Relaxed structures from a DFT study of Sc on Ta's site at the coherent twin boundary on (112) in Ta (Im-3m)

They can include metastable forms and reference structures, such as a clean host or a free molecule. Learned potentials proposed many of the starting structures, and made any amorphous part.

A guest at one site (ScTa155), relaxed in r2SCAN with the slip held:
156
Lattice="0 -9.348 0 8.5867 4.674 0 0 0 35.1495" pbc="T T T"
Ta 0.495 -7.011 0.645
Ta 3.356 -7.011 0.649
Ta 0.496 -2.337 0.641
Ta 3.359 -2.337 0.645
Ta 6.217 2.337 0.649
Ta 6.217 -2.337 0.651
Ta 2.409 -4.675 1.992
Ta 5.271 -4.677 2.002
Ta 8.135 -4.676 1.994
Ta 2.409 0.001 1.992
Ta 5.271 0.003 2.002
Ta 8.135 0.002 1.994
Ta 1.451 -7.011 3.343
Ta 1.452 -2.337 3.337
Ta 4.318 -2.337 3.346
Ta 7.177 -2.337 3.338
Ta 4.321 2.337 3.346
Ta 7.177 2.337 3.344
Ta 0.491 -4.668 4.685
Ta 3.355 -4.677 4.697
Ta 6.22 -4.68 4.7
Ta 0.491 -0.006 4.685
Ta 3.355 0.003 4.697
Ta 6.22 0.006 4.7
Ta 2.403 -2.337 6.022
Ta 5.259 -2.337 6.049
Ta 8.1 -2.337 6.007
Ta 8.112 2.337 6.044
Ta 2.402 -7.011 6.06
Ta 5.248 2.337 6.06
Ta 1.466 -4.629 7.323
Ta 1.466 -0.045 7.323
Ta 4.304 -4.672 7.368
Ta 7.169 -4.674 7.369
Ta 4.304 -0.002 7.368
Ta 7.169 0 7.369
Ta 3.421 -2.337 8.748
Sc 0.583 -7.011 8.755
Ta 3.498 -7.011 8.794
Ta 0.578 -2.337 8.765
Ta 6.256 -2.337 8.756
Ta 6.326 2.337 8.776
Ta 2.041 -4.656 10.11
Ta 4.879 -4.671 10.13
Ta 7.719 -4.677 10.142
Ta 2.041 -0.018 10.11
Ta 4.879 -0.003 10.13
Ta 7.719 0.003 10.142
Ta 2.881 -7.011 11.535
Ta 0.004 -2.337 11.529
Ta 2.867 -2.337 11.524
Ta 5.745 -2.337 11.518
Ta 5.732 2.337 11.526
Ta 0.003 -7.011 11.575
Ta 0.962 -4.674 12.833
Ta 3.824 -4.671 12.837
Ta 6.688 -4.672 12.839
Ta 0.962 0 12.833
Ta 3.824 -0.003 12.837
Ta 6.688 -0.002 12.839
Ta 1.925 -7.011 14.195
Ta 1.922 -2.337 14.187
Ta 4.786 -2.337 14.187
Ta 7.649 -2.337 14.207
Ta 4.792 2.337 14.186
Ta 7.649 2.337 14.194
Ta 0.025 -4.672 15.539
Ta 2.884 -4.672 15.539
Ta 5.746 -4.674 15.539
Ta 0.025 -0.002 15.539
Ta 2.884 -0.002 15.539
Ta 5.746 0 15.539
Ta 0.98 -7.011 16.888
Ta 3.84 -7.011 16.881
Ta 0.976 -2.337 16.89
Ta 3.84 -2.337 16.885
Ta 6.702 -2.337 16.888
Ta 6.7 2.337 16.887
Ta 1.927 -4.673 18.238
Ta 4.788 -4.674 18.237
Ta 7.65 -4.675 18.238
Ta 1.927 -0.001 18.238
Ta 4.788 0 18.237
Ta 7.65 0.001 18.238
Ta 0.014 -7.011 19.587
Ta 2.875 -7.011 19.584
Ta 0.011 -2.337 19.588
Ta 2.876 -2.337 19.584
Ta 5.739 -2.337 19.587
Ta 5.736 2.337 19.586
Ta 0.968 -4.674 20.934
Ta 3.83 -4.674 20.933
Ta 6.693 -4.675 20.933
Ta 0.968 0 20.934
Ta 3.83 0 20.933
Ta 6.693 0.001 20.933
Ta 1.926 -7.011 22.282
Ta 1.927 -2.337 22.283
Ta 4.79 -2.337 22.282
Ta 7.651 -2.337 22.282
Ta 4.788 2.337 22.283
Ta 7.651 2.337 22.284
Ta 0.03 -4.674 23.636
Ta 2.893 -4.674 23.635
Ta 5.754 -4.674 23.635
Ta 0.03 0 23.636
Ta 2.893 0 23.635
Ta 5.754 0 23.635
Ta 0.982 -7.011 24.941
Ta 3.844 -7.011 24.941
Ta 0.981 -2.337 24.941
Ta 3.844 -2.337 24.941
Ta 6.706 -2.337 24.942
Ta 6.706 2.337 24.941
Ta 1.835 -4.674 26.343
Ta 4.698 -4.674 26.343
Ta 7.56 -4.674 26.343
Ta 1.835 0 26.343
Ta 4.698 0 26.343
Ta 7.56 0 26.343
Ta 0.403 -7.011 27.689
Ta 3.266 -7.011 27.69
Ta 0.404 -2.337 27.689
Ta 3.266 -2.337 27.691
Ta 6.128 -2.337 27.69
Ta 6.129 2.337 27.69
Ta 2.411 -4.674 29.091
Ta 5.273 -4.674 29.092
Ta 8.135 -4.674 29.092
Ta 2.411 0 29.091
Ta 5.273 0 29.092
Ta 8.135 0 29.092
Ta 1.461 -7.011 30.395
Ta 1.461 -2.337 30.397
Ta 4.323 -2.337 30.399
Ta 7.185 -2.337 30.399
Ta 4.323 2.337 30.397
Ta 7.185 2.337 30.397
Ta 0.495 -4.674 31.75
Ta 0.495 0 31.75
Ta 3.358 -4.674 31.751
Ta 6.22 -4.674 31.751
Ta 3.358 0 31.751
Ta 6.22 0 31.751
Ta 2.399 -7.011 33.098
Ta 2.4 -2.337 33.099
Ta 5.262 -2.337 33.101
Ta 8.124 -2.337 33.099
Ta 5.261 2.337 33.099
Ta 8.123 2.337 33.097
Ta 1.445 -4.675 34.445
Ta 4.307 -4.675 34.448
Ta 7.169 -4.674 34.447
Ta 1.445 0.001 34.445
Ta 4.307 0.001 34.448
Ta 7.169 0 34.447

A guest at one site (ScTa155), relaxed in r2SCAN with the slip held:
156
Lattice="0 -9.348 0 8.5867 4.674 0 0 0 35.1495" pbc="T T T"
Ta 0.494 -7.007 0.644
Ta 3.354 -7.011 0.643
Ta 0.494 -2.341 0.644
Ta 3.354 -2.337 0.643
Ta 6.217 -2.333 0.649
Ta 6.217 2.333 0.649
Ta 2.403 -4.674 1.988
Ta 5.265 -4.674 1.992
Ta 8.128 -4.674 1.979
Ta 2.411 0 2.004
Ta 5.278 0 1.994
Ta 8.128 0 2.001
Ta 1.451 -7.004 3.34
Ta 1.451 -2.344 3.34
Ta 4.314 -2.337 3.344
Ta 4.314 2.337 3.344
Ta 7.182 -2.337 3.35
Ta 7.182 2.337 3.35
Ta 0.48 0 4.623
Ta 0.498 -4.674 4.703
Ta 3.368 -4.674 4.677
Ta 6.22 -4.674 4.688
Ta 3.361 0 4.711
Ta 6.214 0 4.699
Ta 2.414 -6.958 6.027
Ta 2.414 -2.39 6.027
Ta 5.267 -2.35 6.05
Ta 8.129 -2.348 6.062
Ta 5.267 2.35 6.05
Ta 8.129 2.348 6.062
Ta 4.387 0 7.342
Ta 1.435 -4.674 7.372
Ta 4.289 -4.674 7.364
Ta 7.103 -4.674 7.358
Sc 1.462 0 7.36
Ta 7.18 0 7.366
Ta 0.584 -6.97 8.816
Ta 3.449 -7.007 8.772
Ta 0.584 -2.378 8.816
Ta 3.449 -2.341 8.772
Ta 6.312 -2.346 8.764
Ta 6.312 2.346 8.764
Ta 2.02 -4.674 10.13
Ta 4.883 -4.674 10.123
Ta 7.735 -4.674 10.14
Ta 4.856 0 10.101
Ta 7.731 0 10.122
Ta 2 0 10.189
Ta 0.006 -7.007 11.535
Ta 2.865 -7.012 11.53
Ta 0.006 -2.341 11.535
Ta 2.865 -2.336 11.53
Ta 5.727 -2.335 11.522
Ta 5.727 2.335 11.522
Ta 0.96 -4.674 12.844
Ta 3.822 -4.674 12.835
Ta 6.675 -4.674 12.839
Ta 0.954 0 12.844
Ta 3.822 0 12.828
Ta 6.683 0 12.827
Ta 1.927 -7.01 14.193
Ta 1.927 -2.338 14.193
Ta 4.787 -2.337 14.187
Ta 7.647 -2.334 14.188
Ta 4.787 2.337 14.187
Ta 7.647 2.334 14.188
Ta 0.022 -4.674 15.542
Ta 2.885 -4.674 15.542
Ta 5.746 -4.674 15.536
Ta 0.022 0 15.539
Ta 2.887 0 15.538
Ta 5.747 0 15.53
Ta 0.979 -7.011 16.888
Ta 3.841 -7.011 16.887
Ta 0.979 -2.337 16.888
Ta 3.841 -2.337 16.887
Ta 6.703 -2.337 16.885
Ta 6.703 2.337 16.885
Ta 1.928 -4.674 18.238
Ta 4.791 -4.674 18.235
Ta 7.653 -4.674 18.236
Ta 1.928 0 18.235
Ta 4.791 0 18.235
Ta 7.653 0 18.237
Ta 0.016 -7.011 19.585
Ta 2.879 -7.011 19.584
Ta 0.016 -2.337 19.585
Ta 2.879 -2.337 19.584
Ta 5.741 -2.337 19.583
Ta 5.741 2.337 19.583
Ta 0.972 -4.674 20.934
Ta 3.834 -4.674 20.932
Ta 6.695 -4.674 20.931
Ta 0.971 0 20.933
Ta 3.834 0 20.933
Ta 6.696 0 20.932
Ta 1.93 -7.011 22.282
Ta 1.93 -2.337 22.282
Ta 4.792 -2.337 22.282
Ta 7.654 -2.337 22.281
Ta 4.792 2.337 22.282
Ta 7.654 2.337 22.281
Ta 0.033 -4.674 23.635
Ta 2.895 -4.674 23.634
Ta 5.758 -4.674 23.634
Ta 0.033 0 23.635
Ta 2.896 0 23.634
Ta 5.758 0 23.635
Ta 0.984 -7.01 24.941
Ta 3.846 -7.011 24.94
Ta 0.984 -2.338 24.941
Ta 3.846 -2.337 24.94
Ta 6.708 -2.338 24.94
Ta 6.708 2.338 24.94
Ta 1.837 -4.674 26.343
Ta 4.7 -4.674 26.342
Ta 7.562 -4.674 26.342
Ta 1.837 0 26.341
Ta 4.699 0 26.342
Ta 7.561 0 26.342
Ta 0.403 -7.011 27.688
Ta 3.265 -7.011 27.688
Ta 0.403 -2.337 27.688
Ta 3.265 -2.337 27.688
Ta 6.127 -2.337 27.689
Ta 6.127 2.337 27.689
Ta 2.41 -4.674 29.091
Ta 5.273 -4.674 29.091
Ta 8.134 -4.674 29.093
Ta 2.41 0 29.089
Ta 5.272 0 29.091
Ta 8.136 0 29.09
Ta 1.458 -7.012 30.396
Ta 1.458 -2.336 30.396
Ta 4.321 -2.336 30.397
Ta 7.183 -2.337 30.397
Ta 4.321 2.336 30.397
Ta 7.183 2.337 30.397
Ta 0.491 -4.674 31.747
Ta 3.355 -4.674 31.748
Ta 6.218 -4.674 31.75
Ta 0.493 0 31.748
Ta 3.354 0 31.75
Ta 6.216 0 31.748
Ta 2.397 -7.011 33.096
Ta 2.397 -2.337 33.096
Ta 5.258 -2.336 33.098
Ta 8.121 -2.337 33.097
Ta 5.258 2.336 33.098
Ta 8.121 2.337 33.097
Ta 1.441 -4.674 34.441
Ta 4.304 -4.674 34.442
Ta 1.443 0 34.448
Ta 7.162 0 34.447
Ta 7.164 -4.674 34.451
Ta 4.303 0 34.452

A guest at one site (ScTa155), relaxed in r2SCAN with the slip held:
156
Lattice="0 -9.348 0 8.5867 4.674 0 0 0 35.1495" pbc="T T T"
Ta 0.493 -7.011 0.631
Ta 3.358 -7.011 0.644
Ta 0.494 -2.337 0.647
Ta 3.354 -2.337 0.639
Ta 6.216 -2.337 0.649
Ta 6.225 2.337 0.645
Ta 2.406 -4.669 1.989
Ta 5.27 -4.674 2
Ta 8.136 -4.674 1.997
Ta 2.406 -0.005 1.989
Ta 5.27 0 2
Ta 8.136 0 1.997
Ta 1.44 -7.011 3.286
Ta 1.451 -2.337 3.349
Ta 4.326 -2.337 3.33
Ta 4.316 2.337 3.347
Ta 7.171 2.337 3.343
Ta 7.185 -2.337 3.354
Ta 0.491 -4.68 4.694
Ta 6.226 -4.673 4.704
Ta 3.379 -4.626 4.668
Ta 0.491 0.006 4.694
Ta 3.379 -0.048 4.668
Ta 6.226 -0.001 4.704
Sc 2.402 -7.011 6.069
Ta 2.388 -2.337 6.052
Ta 5.234 -2.337 6.059
Ta 8.066 -2.337 6.072
Ta 5.309 2.337 6.06
Ta 8.132 2.337 6.054
Ta 4.286 -4.693 7.369
Ta 7.151 -4.674 7.369
Ta 1.411 -4.623 7.384
Ta 1.411 -0.051 7.384
Ta 4.286 0.019 7.369
Ta 7.151 0 7.369
Ta 0.581 -7.011 8.77
Ta 3.486 -7.011 8.836
Ta 0.581 -2.337 8.797
Ta 3.451 -2.337 8.768
Ta 6.318 -2.337 8.78
Ta 6.319 2.337 8.782
Ta 2.016 -4.671 10.125
Ta 4.88 -4.67 10.126
Ta 7.741 -4.675 10.126
Ta 2.016 -0.003 10.125
Ta 4.88 -0.004 10.126
Ta 7.741 0.001 10.126
Ta 0.013 -7.011 11.521
Ta 2.875 -7.011 11.538
Ta 0.008 -2.337 11.541
Ta 2.868 -2.337 11.525
Ta 5.736 -2.337 11.526
Ta 5.732 2.337 11.53
Ta 0.961 -4.674 12.834
Ta 3.825 -4.673 12.836
Ta 6.687 -4.672 12.836
Ta 0.961 0 12.834
Ta 3.825 -0.001 12.836
Ta 6.687 -0.002 12.836
Ta 1.926 -7.011 14.189
Ta 1.928 -2.337 14.189
Ta 4.791 -2.337 14.187
Ta 7.653 -2.337 14.188
Ta 4.789 2.337 14.19
Ta 7.65 2.337 14.189
Ta 0.023 -4.674 15.537
Ta 2.885 -4.673 15.538
Ta 5.748 -4.673 15.538
Ta 0.023 0 15.537
Ta 2.885 -0.001 15.538
Ta 5.748 -0.001 15.538
Ta 0.977 -7.011 16.885
Ta 3.839 -7.011 16.885
Ta 0.977 -2.337 16.887
Ta 3.839 -2.337 16.884
Ta 6.702 -2.337 16.886
Ta 6.701 2.337 16.885
Ta 1.926 -4.674 18.234
Ta 4.788 -4.674 18.234
Ta 7.651 -4.674 18.234
Ta 1.926 0 18.234
Ta 4.788 0 18.234
Ta 7.651 0 18.234
Ta 0.013 -7.011 19.583
Ta 2.875 -7.011 19.583
Ta 0.013 -2.337 19.583
Ta 2.875 -2.337 19.584
Ta 5.738 -2.337 19.583
Ta 5.737 2.337 19.583
Ta 0.968 -4.674 20.931
Ta 3.83 -4.674 20.931
Ta 6.692 -4.674 20.931
Ta 0.968 0 20.931
Ta 3.83 0 20.931
Ta 6.692 0 20.931
Ta 1.926 -7.011 22.28
Ta 1.926 -2.337 22.28
Ta 4.789 -2.337 22.28
Ta 7.651 -2.337 22.28
Ta 4.789 2.337 22.28
Ta 7.651 2.337 22.28
Ta 0.03 -4.674 23.633
Ta 2.892 -4.674 23.633
Ta 5.755 -4.674 23.633
Ta 0.03 0 23.633
Ta 2.892 0 23.633
Ta 5.755 0 23.633
Ta 0.981 -7.011 24.938
Ta 3.843 -7.011 24.938
Ta 0.981 -2.337 24.938
Ta 3.843 -2.337 24.939
Ta 6.705 -2.337 24.939
Ta 6.705 2.337 24.939
Ta 1.836 -4.674 26.34
Ta 4.699 -4.674 26.341
Ta 7.561 -4.674 26.34
Ta 1.836 0 26.34
Ta 4.699 0 26.341
Ta 7.561 0 26.34
Ta 0.404 -7.011 27.688
Ta 3.267 -7.011 27.686
Ta 0.406 -2.337 27.686
Ta 3.268 -2.337 27.687
Ta 6.13 -2.337 27.687
Ta 6.13 2.337 27.688
Ta 2.414 -4.674 29.089
Ta 5.276 -4.674 29.09
Ta 8.138 -4.675 29.09
Ta 2.414 0 29.089
Ta 5.276 0 29.09
Ta 8.138 0.001 29.09
Ta 1.463 -7.011 30.394
Ta 1.461 -2.337 30.392
Ta 4.325 -2.337 30.395
Ta 7.188 -2.337 30.396
Ta 4.325 2.337 30.395
Ta 7.186 2.337 30.395
Ta 0.497 -4.674 31.746
Ta 3.359 -4.674 31.746
Ta 6.221 -4.674 31.748
Ta 0.497 0 31.746
Ta 3.359 0 31.746
Ta 6.221 0 31.748
Ta 2.402 -7.011 33.098
Ta 2.401 -2.337 33.091
Ta 5.263 -2.337 33.094
Ta 8.123 -2.337 33.101
Ta 5.262 2.337 33.101
Ta 8.123 2.337 33.099
Ta 1.445 -4.67 34.443
Ta 4.307 -4.673 34.443
Ta 1.445 -0.004 34.443
Ta 4.307 -0.001 34.443
Ta 7.168 -4.676 34.451
Ta 7.168 0.002 34.451

A guest at one site (ScTa155), relaxed in r2SCAN with the slip held:
156
Lattice="0 -9.348 0 8.5867 4.674 0 0 0 35.1495" pbc="T T T"
Ta 0.498 -7.018 0.649
Ta 3.385 -6.961 0.622
Ta 3.385 -2.387 0.622
Ta 0.498 -2.33 0.649
Ta 6.231 -2.34 0.653
Ta 6.231 2.34 0.653
Ta 2.409 -4.674 2.005
Ta 5.253 -4.674 2.005
Ta 8.07 -4.674 2.003
Sc 2.416 0 2.012
Ta 5.341 0 2.002
Ta 8.153 0 2.006
Ta 1.424 -6.96 3.387
Ta 1.424 -2.388 3.387
Ta 4.31 -2.328 3.36
Ta 7.166 -2.337 3.355
Ta 4.31 2.328 3.36
Ta 7.166 2.337 3.355
Ta 0.482 -4.674 4.732
Ta 3.355 -4.674 4.708
Ta 6.219 -4.674 4.715
Ta 0.487 0 4.707
Ta 6.212 0 4.71
Ta 3.368 0 4.779
Ta 2.389 -7.006 6.073
Ta 2.389 -2.342 6.073
Ta 5.247 -2.34 6.066
Ta 8.111 -2.338 6.064
Ta 5.247 2.34 6.066
Ta 8.111 2.338 6.064
Ta 1.438 -4.674 7.383
Ta 4.298 -4.674 7.374
Ta 7.151 -4.674 7.375
Ta 1.436 0 7.373
Ta 4.299 0 7.386
Ta 7.163 0 7.372
Ta 0.58 -7.011 8.779
Ta 3.441 -7.01 8.778
Ta 0.58 -2.337 8.779
Ta 3.441 -2.338 8.778
Ta 6.306 -2.339 8.773
Ta 6.306 2.339 8.773
Ta 2.012 -4.674 10.128
Ta 4.876 -4.674 10.122
Ta 7.738 -4.674 10.121
Ta 2.012 0 10.122
Ta 4.877 0 10.124
Ta 7.737 0 10.123
Ta 0.007 -7.011 11.526
Ta 2.87 -7.011 11.527
Ta 0.007 -2.337 11.526
Ta 2.87 -2.337 11.527
Ta 5.732 -2.338 11.526
Ta 5.732 2.338 11.526
Ta 0.96 -4.674 12.832
Ta 3.822 -4.674 12.832
Ta 6.684 -4.674 12.832
Ta 0.959 0 12.831
Ta 3.822 0 12.833
Ta 6.683 0 12.83
Ta 1.926 -7.011 14.185
Ta 1.926 -2.337 14.185
Ta 4.788 -2.337 14.184
Ta 7.65 -2.337 14.184
Ta 4.788 2.337 14.184
Ta 7.65 2.337 14.184
Ta 0.022 -4.674 15.533
Ta 2.884 -4.674 15.534
Ta 5.746 -4.674 15.533
Ta 0.022 0 15.533
Ta 2.885 0 15.534
Ta 5.747 0 15.533
Ta 0.978 -7.011 16.881
Ta 3.84 -7.011 16.882
Ta 0.978 -2.337 16.881
Ta 3.84 -2.337 16.882
Ta 6.702 -2.337 16.881
Ta 6.702 2.337 16.881
Ta 1.927 -4.674 18.231
Ta 4.789 -4.674 18.231
Ta 7.652 -4.674 18.23
Ta 1.927 0 18.23
Ta 4.789 0 18.231
Ta 7.651 0 18.23
Ta 0.014 -7.011 19.58
Ta 2.876 -7.011 19.58
Ta 0.014 -2.337 19.58
Ta 2.876 -2.337 19.58
Ta 5.738 -2.337 19.579
Ta 5.738 2.337 19.579
Ta 0.97 -4.674 20.927
Ta 3.832 -4.674 20.927
Ta 6.694 -4.674 20.927
Ta 0.969 0 20.928
Ta 3.832 0 20.928
Ta 6.694 0 20.927
Ta 1.928 -7.011 22.276
Ta 1.928 -2.337 22.276
Ta 4.79 -2.337 22.276
Ta 7.653 -2.337 22.276
Ta 4.79 2.337 22.276
Ta 7.653 2.337 22.276
Ta 0.032 -4.674 23.629
Ta 2.894 -4.674 23.629
Ta 5.756 -4.674 23.629
Ta 0.031 0 23.63
Ta 2.894 0 23.629
Ta 5.757 0 23.629
Ta 0.982 -7.012 24.935
Ta 3.844 -7.012 24.934
Ta 0.982 -2.336 24.935
Ta 3.844 -2.336 24.934
Ta 6.707 -2.338 24.935
Ta 6.707 2.338 24.935
Ta 1.836 -4.674 26.336
Ta 4.699 -4.674 26.336
Ta 7.564 -4.674 26.339
Ta 1.84 0 26.335
Ta 4.7 0 26.337
Ta 7.562 0 26.336
Ta 0.408 -7.011 27.683
Ta 3.27 -7.012 27.682
Ta 0.408 -2.337 27.683
Ta 3.27 -2.336 27.682
Ta 6.132 -2.337 27.684
Ta 6.132 2.337 27.684
Ta 2.416 -4.674 29.081
Ta 5.279 -4.674 29.083
Ta 8.138 -4.674 29.09
Ta 2.417 0 29.086
Ta 5.278 0 29.089
Ta 8.139 0 29.087
Ta 1.466 -7.008 30.391
Ta 1.466 -2.34 30.391
Ta 4.327 -2.337 30.39
Ta 7.19 -2.335 30.396
Ta 4.327 2.337 30.39
Ta 7.19 2.335 30.396
Ta 0.498 -4.674 31.747
Ta 3.357 -4.674 31.74
Ta 6.221 -4.674 31.746
Ta 0.497 0 31.731
Ta 3.362 0 31.746
Ta 6.23 0 31.744
Ta 2.401 -7.006 33.092
Ta 2.401 -2.342 33.092
Ta 5.266 -2.337 33.099
Ta 8.131 -2.337 33.098
Ta 5.266 2.337 33.099
Ta 8.131 2.337 33.098
Ta 4.318 -4.674 34.429
Ta 7.175 -4.674 34.447
Ta 1.431 0 34.387
Ta 7.165 0 34.443
Ta 1.445 -4.674 34.45
Ta 4.314 0 34.45

A guest at one site (ScTa155), relaxed in r2SCAN with the slip held:
156
Lattice="0 -9.348 0 8.5867 4.674 0 0 0 35.1495" pbc="T T T"
Sc 0.495 -7.011 0.655
Ta 3.422 -7.011 0.658
Ta 0.495 -2.337 0.655
Ta 3.339 -2.337 0.653
Ta 6.155 -2.337 0.651
Ta 6.238 2.337 0.656
Ta 2.405 -4.682 2.008
Ta 5.262 -4.676 2.007
Ta 8.108 -4.725 2.04
Ta 2.405 0.008 2.008
Ta 5.262 0.002 2.007
Ta 8.108 0.051 2.04
Ta 1.467 -7.011 3.424
Ta 1.453 -2.337 3.358
Ta 4.318 -2.337 3.365
Ta 7.173 -2.337 3.353
Ta 4.313 2.337 3.362
Ta 7.166 2.337 3.382
Ta 0.495 -4.67 4.72
Ta 3.353 -4.672 4.711
Ta 6.218 -4.673 4.71
Ta 0.495 -0.004 4.72
Ta 3.353 -0.002 4.711
Ta 6.218 -0.001 4.71
Ta 2.394 -7.011 6.081
Ta 2.391 -2.337 6.066
Ta 5.245 -2.337 6.068
Ta 8.113 -2.337 6.067
Ta 5.256 2.337 6.066
Ta 8.118 2.337 6.075
Ta 1.438 -4.671 7.376
Ta 4.303 -4.673 7.37
Ta 7.164 -4.673 7.376
Ta 1.438 -0.003 7.376
Ta 4.303 -0.001 7.37
Ta 7.164 -0.001 7.376
Ta 0.585 -7.011 8.775
Ta 3.449 -7.011 8.775
Ta 0.584 -2.337 8.78
Ta 3.448 -2.337 8.774
Ta 6.309 -2.337 8.772
Ta 6.309 2.337 8.779
Ta 2.016 -4.673 10.125
Ta 4.879 -4.672 10.123
Ta 7.741 -4.674 10.124
Ta 2.016 -0.001 10.125
Ta 4.879 -0.002 10.123
Ta 7.741 0 10.124
Ta 0.011 -7.011 11.524
Ta 2.871 -7.011 11.526
Ta 0.008 -2.337 11.526
Ta 2.871 -2.337 11.525
Ta 5.734 -2.337 11.525
Ta 5.733 2.337 11.525
Ta 0.96 -4.674 12.831
Ta 3.822 -4.674 12.831
Ta 6.684 -4.674 12.831
Ta 0.96 0 12.831
Ta 3.822 0 12.831
Ta 6.684 0 12.831
Ta 1.926 -7.011 14.184
Ta 1.926 -2.337 14.184
Ta 4.788 -2.337 14.184
Ta 7.65 -2.337 14.184
Ta 4.788 2.337 14.183
Ta 7.65 2.337 14.184
Ta 0.022 -4.674 15.532
Ta 2.884 -4.674 15.533
Ta 5.746 -4.674 15.532
Ta 0.022 0 15.532
Ta 2.884 0 15.533
Ta 5.746 0 15.532
Ta 0.977 -7.011 16.88
Ta 3.839 -7.011 16.881
Ta 0.977 -2.337 16.88
Ta 3.84 -2.337 16.881
Ta 6.702 -2.337 16.88
Ta 6.702 2.337 16.88
Ta 1.926 -4.674 18.23
Ta 4.789 -4.674 18.229
Ta 7.651 -4.674 18.229
Ta 1.926 0 18.23
Ta 4.789 0 18.229
Ta 7.651 0 18.229
Ta 0.014 -7.011 19.579
Ta 2.876 -7.011 19.578
Ta 0.014 -2.337 19.578
Ta 2.876 -2.337 19.579
Ta 5.738 -2.337 19.578
Ta 5.738 2.337 19.578
Ta 0.969 -4.674 20.927
Ta 3.831 -4.674 20.927
Ta 6.693 -4.674 20.926
Ta 0.969 0 20.927
Ta 3.831 0 20.927
Ta 6.693 0 20.926
Ta 1.928 -7.011 22.275
Ta 1.927 -2.337 22.275
Ta 4.79 -2.337 22.275
Ta 7.652 -2.337 22.275
Ta 4.79 2.337 22.275
Ta 7.652 2.337 22.275
Ta 0.031 -4.674 23.628
Ta 2.893 -4.674 23.628
Ta 5.756 -4.674 23.628
Ta 0.031 0 23.628
Ta 2.893 0 23.628
Ta 5.756 0 23.628
Ta 0.98 -7.011 24.934
Ta 3.843 -7.011 24.934
Ta 0.982 -2.337 24.932
Ta 3.844 -2.337 24.934
Ta 6.706 -2.337 24.933
Ta 6.706 2.337 24.934
Ta 1.837 -4.674 26.335
Ta 4.698 -4.676 26.336
Ta 7.561 -4.675 26.334
Ta 1.837 0 26.335
Ta 4.698 0.002 26.336
Ta 7.561 0.001 26.334
Ta 0.406 -7.011 27.684
Ta 3.268 -7.011 27.686
Ta 0.406 -2.337 27.678
Ta 3.269 -2.337 27.68
Ta 6.128 -2.337 27.684
Ta 6.13 2.337 27.685
Ta 2.414 -4.675 29.083
Ta 5.275 -4.675 29.088
Ta 8.139 -4.677 29.083
Ta 2.414 0.001 29.083
Ta 5.275 0.001 29.088
Ta 8.139 0.003 29.083
Ta 1.465 -7.011 30.392
Ta 1.459 -2.337 30.384
Ta 4.321 -2.337 30.393
Ta 7.183 -2.337 30.377
Ta 4.333 2.337 30.39
Ta 7.187 2.337 30.392
Ta 0.496 -4.67 31.739
Ta 3.36 -4.675 31.749
Ta 6.225 -4.676 31.747
Ta 0.496 -0.004 31.739
Ta 3.36 0.001 31.749
Ta 6.225 0.002 31.747
Ta 8.11 -2.337 33.035
Ta 2.405 -7.011 33.105
Ta 2.411 -2.337 33.077
Ta 5.265 -2.337 33.097
Ta 5.259 2.337 33.094
Ta 8.124 2.337 33.1
Ta 1.47 -4.623 34.419
Ta 1.47 -0.051 34.419
Ta 4.316 -4.672 34.452
Ta 7.172 -4.666 34.451
Ta 4.316 -0.002 34.452
Ta 7.172 -0.008 34.451
